Relaxed crystal structures

Y2AgS (P21/m), no spin, relaxed in r2SCAN:
{"group": "P2_1/m", "cell": {"a": 6.652, "b": 3.896, "c": 7.686, "beta": 108.39}, "sites": [["Ag", "2e", 0.1909, 0.25, -0.0058], ["S", "2e", 0.7329, 0.25, 0.4893], ["Y", "2e", 0.5052, 0.25, 0.7503], ["Y", "2e", 0.0133, 0.25, 0.2964]]}

Y2AuSe (Cmcm), relaxed in r2SCAN:
{"group": "Cmcm", "cell": {"a": 3.963, "b": 22.858, "c": 4.267}, "sites": [["Y", "4c", 0, 0.0658, 0.25], ["Y", "4c", 0, 0.3204, 0.25], ["Au", "4c", 0, 0.4541, 0.25], ["Se", "4c", 0, 0.1929, 0.25]]}

Y2AuSe (R-3m), relaxed in r2SCAN:
{"group": "R-3m", "cell": {"a": 3.994, "c": 21.813}, "sites": [["Au", "3a", 0, 0, 0], ["Se", "3b", 0, 0, 0.5], ["Y", "6c", 0, 0, 0.2504]]}
